Relaxed crystal structures

SmSbO4 (P2/c), relaxed in r2SCAN:
{"group": "P2/c", "cell": {"a": 5.247, "b": 5.589, "c": 5.403, "beta": 97.66}, "sites": [["Sm", "2f", 0.5, 0.7189, 0.25], ["Sb", "2e", 0, 0.1756, 0.25], ["O", "4g", 0.2203, 0.9316, 0.4866], ["O", "4g", 0.2507, 0.4035, 0.3895]]}

LuSbO4 (P-1), relaxed in r2SCAN:
{"group": "P-1", "cell": {"a": 5.277, "b": 7.414, "c": 7.535, "alpha": 81.39, "beta": 87.64, "gamma": 89.58}, "sites": [["Lu", "2i", 0.212, 0.3883, 0.3419], ["Lu", "2i", 0.2612, 0.8829, 0.3694], ["Sb", "2i", 0.2407, 0.3065, 0.8357], ["Sb", "2i", 0.2759, 0.8097, 0.8356], ["O", "2i", 0.0057, 0.8855, 0.6698], ["O", "2i", 0.0445, 0.3254, 0.6117], ["O", "2i", 0.0868, 0.812, 0.0662], ["O", "2i", 0.1246, 0.5627, 0.8304], ["O", "2i", 0.3979, 0.0615, 0.8253], ["O", "2i", 0.3997, 0.3062, 0.0698], ["O", "2i", 0.4594, 0.6187, 0.3114], ["O", "2i", 0.4909, 0.8208, 0.6084]]}

ErSbO4 (P21/c), relaxed in r2SCAN:
{"group": "P2_1/c", "cell": {"a": 7.539, "b": 5.293, "c": 7.434, "beta": 98.47}, "sites": [["Er", "4e", 0.1446, 0.225, 0.3879], ["Sb", "4e", 0.3365, 0.7309, 0.1919], ["O", "4e", 0.1121, 0.5229, 0.1746], ["O", "4e", 0.1778, 0.0122, 0.1177], ["O", "4e", 0.3295, 0.6156, 0.9377], ["O", "4e", 0.4315, 0.0951, 0.809]]}

LuBiO4 (P-1), relaxed in r2SCAN:
{"group": "P-1", "cell": {"a": 5.382, "b": 7.658, "c": 7.69, "alpha": 83.51, "beta": 88.02, "gamma": 89.48}, "sites": [["Lu", "2i", 0.2206, 0.3811, 0.3512], ["Lu", "2i", 0.256, 0.8757, 0.3735], ["Bi", "2i", 0.2378, 0.3206, 0.837], ["Bi", "2i", 0.2734, 0.8241, 0.8377], ["O", "2i", -0.0024, 0.8925, 0.6603], ["O", "2i", 0.0307, 0.332, 0.6049], ["O", "2i", 0.0905, 0.8255, 0.0828], ["O", "2i", 0.0956, 0.5763, 0.8299], ["O", "2i", 0.4224, 0.0745, 0.8227], ["O", "2i", 0.3974, 0.3166, 0.0823], ["O", "2i", 0.4584, 0.6097, 0.3213], ["O", "2i", 0.4928, 0.8238, 0.6012]]}

LuSbO4 (C2/c), relaxed in r2SCAN:
{"group": "I2/c", "cell": {"a": 5.344, "b": 10.808, "c": 5.01, "beta": 96.92}, "sites": [["Lu", "4e", 0, 0.6414, 0.25], ["Sb", "4e", 0, 0.0943, 0.25], ["O", "8f", 0.2359, 0.0319, 0.0001], ["O", "8f", 0.1622, 0.2114, 0.4996]]}

LuSbO4 (Cmc21), relaxed in r2SCAN:
{"group": "Cmc2_1", "cell": {"a": 3.847, "b": 14.912, "c": 5.282}, "sites": [["Lu", "4a", 0, 0.8087, 0.53], ["Sb", "4a", 0, 0.4141, -0.0355], ["O", "4a", 0, 0.3009, 0.7513], ["O", "4a", 0, 0.3301, 0.251], ["O", "4a", 0, 0.4696, 0.6209], ["O", "4a", 0, 0.8984, 0.917]]}
